Relaxed structures: P3121 GaPO4(0001) on P63/mmc BN(0001)

2 cells of GaPO4(0001) on 8 of BN(0001), with [1-210] along [11-20]; the film is strained by +3.4% and +3.4% in the plane and −1.8% along its normal. The learned potential PET-MAD placed the film on the substrate, for up to three pairs of terminations. DFT then relaxed up to 6 Å on each side of the interface, with the rest of the substrate held and the rest of the film rigid, and the same atoms of each slab alone.

The interface (48 B, 12 Ga, 48 N, 48 O and 12 P atoms), relaxed in r2SCAN+rVV10:
168
Lattice="5.0046 0 0 0 8.6682 0 0 0 53.76" pbc="T T F"
N 1.268 0.723 7.143
N 3.77 0.723 7.143
B 0.017 1.445 7.143
B 2.519 1.445 7.143
N 0.017 2.89 7.143
N 2.519 2.89 7.143
B 1.268 3.612 7.143
B 3.77 3.612 7.143
N 1.268 5.057 7.143
N 3.77 5.057 7.143
B 0.017 5.779 7.143
B 2.519 5.779 7.143
N 0.017 7.224 7.143
N 2.519 7.224 7.143
B 1.268 7.946 7.143
B 3.77 7.946 7.143
B 1.242 0.713 10.466
B 3.744 0.713 10.466
N 2.493 1.436 10.466
N 4.995 1.436 10.466
B 2.493 2.88 10.466
B 4.995 2.88 10.466
N 1.241 3.603 10.466
N 3.744 3.603 10.466
B 1.242 5.047 10.466
B 3.744 5.047 10.466
N 2.493 5.77 10.466
N 4.995 5.77 10.466
B 2.493 7.214 10.466
B 4.995 7.214 10.466
N 1.241 7.937 10.466
N 3.744 7.937 10.466
N 1.251 0.722 13.835
N 3.753 0.722 13.835
B 0 1.445 13.835
B 2.502 1.445 13.835
N 0 2.889 13.835
N 2.502 2.889 13.835
B 1.251 3.612 13.835
B 3.753 3.612 13.835
N 1.251 5.056 13.835
N 3.753 5.056 13.835
B 0 5.779 13.835
B 2.502 5.779 13.835
N 0 7.223 13.835
N 2.502 7.223 13.835
B 1.251 7.946 13.835
B 3.753 7.946 13.835
B 1.251 0.722 17.07
B 3.753 0.722 17.07
N 0 1.445 17.07
N 2.502 1.445 17.07
B 0 2.889 17.07
B 2.502 2.889 17.07
N 1.251 3.612 17.07
N 3.753 3.612 17.07
B 1.251 5.056 17.07
B 3.753 5.056 17.07
N 0 5.779 17.07
N 2.502 5.779 17.07
B 0 7.223 17.07
B 2.502 7.223 17.07
N 1.251 7.946 17.07
N 3.753 7.946 17.07
N 1.256 0.741 20.339
N 3.76 0.74 20.34
B 0.005 1.464 20.339
B 2.509 1.46 20.338
N 0.007 2.91 20.337
N 2.508 2.907 20.337
B 1.258 3.631 20.346
B 3.759 3.63 20.345
N 1.255 5.077 20.366
N 3.76 5.075 20.369
B 0.005 5.801 20.361
B 2.508 5.798 20.367
N 0.006 7.244 20.368
N 2.507 7.24 20.363
B 1.258 7.965 20.362
B 3.757 7.964 20.362
N 0.012 1.421 23.515
B 0.015 2.855 23.529
B 2.511 2.852 23.505
N 1.265 3.599 23.488
N 3.764 3.593 23.545
B 1.259 0.692 23.623
B 3.769 0.692 23.608
N 2.514 1.417 23.553
N 3.783 7.922 23.75
B 1.301 5.001 23.757
B 3.729 5.003 23.767
N 2.515 5.741 23.827
N 1.253 7.921 23.756
B 0.016 7.249 23.894
B 2.518 7.232 24.096
N 0.015 5.711 24.175
O 2.536 7.419 25.821
O 0.336 3.34 26.105
Ga 4.928 5.07 26.124
O 0.594 0.879 26.64
O 3.213 5.2 26.786
P 2.508 6.556 27.028
P 0.068 2.162 27.143
O 3.544 2.147 27.414
O 0.954 6.189 27.402
O 3.159 7.186 28.269
O 0.735 2.72 28.446
Ga 2.493 2.522 28.825
Ga 4.876 6.945 28.907
O 3.162 4.084 29.522
O 0.7 8.417 29.503
O 2.513 1.323 30.227
O 4.962 5.673 30.194
P 1.597 0.191 30.683
P 4.072 4.499 30.673
O 0.021 3.375 31.117
O 2.523 7.709 31.117
O 0.684 0.601 31.855
O 3.186 4.936 31.855
Ga 0.022 2.172 32.496
Ga 2.524 6.506 32.496
O 3.329 1.948 33.125
O 0.827 6.282 33.125
O 1.072 2.754 33.88
O 3.574 7.088 33.88
P 2.533 2.537 34.298
P 0.03 6.871 34.298
O 3.072 3.91 34.719
O 0.569 8.244 34.719
O 2.65 1.551 35.468
O 0.147 5.885 35.468
Ga 1.603 0.197 36.099
Ga 4.105 4.531 36.099
O 0.131 3.177 36.745
O 2.634 7.511 36.745
O 0.562 0.802 37.477
O 3.064 5.136 37.477
P 0.019 2.176 37.903
P 2.521 6.51 37.903
O 3.554 2.007 38.309
O 1.052 6.341 38.309
O 0.814 2.714 39.098
O 3.316 7.048 39.098
Ga 2.521 2.557 39.715
Ga 0.019 6.891 39.715
O 3.239 4.114 40.334
O 0.737 8.448 40.334
O 2.48 1.387 41.12
O 4.983 5.721 41.12
P 1.602 0.198 41.527
P 4.105 4.532 41.527
O 4.99 3.375 41.987
O 2.495 7.719 42.027
O 0.674 0.629 42.672
O 3.181 4.951 42.678
Ga 0.056 2.197 43.388
Ga 2.569 6.471 43.401
O 3.363 1.781 44.057
O 0.905 6.223 44.111
O 3.74 7.488 44.607
O 1.161 2.841 44.66
P 2.619 2.82 45.16
Ga 2.761 0.274 45.29
O 3.289 4.108 45.294
P 0.261 7.038 45.264
O 1.006 8.416 45.279
O 2.711 1.77 46.339
O 0.012 6.422 46.553

The strained slab of P3121 GaPO4(0001) alone (12 Ga, 48 O and 12 P atoms), relaxed in r2SCAN+rVV10:
72
Lattice="5.0046 0 0 0 8.6682 0 0 0 34.56" pbc="T T F"
O 2.503 6.915 6.817
O 0.177 2.935 7.046
O 0.747 0.604 8.125
Ga 0.211 4.431 8.092
O 3.462 4.944 8.15
P 2.717 6.325 8.122
P 0.07 1.892 8.229
O 3.607 1.865 8.704
O 1.185 5.889 8.761
O 0.801 2.934 9.339
O 3.348 7.157 9.274
Ga 2.497 2.481 9.985
Ga 0.006 6.894 9.978
O 3.147 4.013 10.734
O 0.667 8.371 10.731
O 4.93 5.645 11.333
O 2.437 1.329 11.393
P 1.576 0.161 11.874
P 4.065 4.488 11.861
O 0.023 3.369 12.309
O 2.525 7.703 12.309
O 0.686 0.595 13.046
O 3.188 4.929 13.046
Ga 0.024 2.166 13.688
Ga 2.526 6.5 13.688
O 3.331 1.941 14.317
O 0.829 6.276 14.317
O 1.074 2.748 15.072
O 3.576 7.082 15.072
P 2.534 2.53 15.489
P 0.032 6.864 15.489
O 3.073 3.903 15.911
O 0.571 8.237 15.911
O 2.651 1.544 16.66
O 0.149 5.878 16.66
Ga 1.604 0.19 17.291
Ga 4.107 4.524 17.291
O 0.133 3.17 17.937
O 2.635 7.505 17.937
O 0.563 0.795 18.669
O 3.066 5.129 18.669
P 0.02 2.17 19.095
P 2.523 6.504 19.095
O 3.555 2.001 19.5
O 1.053 6.335 19.5
O 0.816 2.708 20.29
O 3.318 7.042 20.29
Ga 2.523 2.551 20.907
Ga 0.021 6.885 20.907
O 3.241 4.107 21.526
O 0.739 8.441 21.526
O 2.482 1.381 22.311
O 4.984 5.715 22.311
P 1.604 0.192 22.719
P 4.106 4.526 22.719
O 4.992 3.368 23.179
O 2.497 7.713 23.219
O 0.676 0.622 23.864
O 3.183 4.944 23.869
Ga 0.057 2.191 24.58
Ga 2.57 6.465 24.593
O 3.365 1.774 25.249
O 0.906 6.216 25.303
O 3.741 7.482 25.799
O 1.162 2.835 25.852
P 2.621 2.813 26.352
Ga 2.763 0.267 26.482
O 3.291 4.102 26.486
P 0.263 7.032 26.455
O 1.008 8.409 26.47
O 2.713 1.764 27.53
O 0.013 6.415 27.744
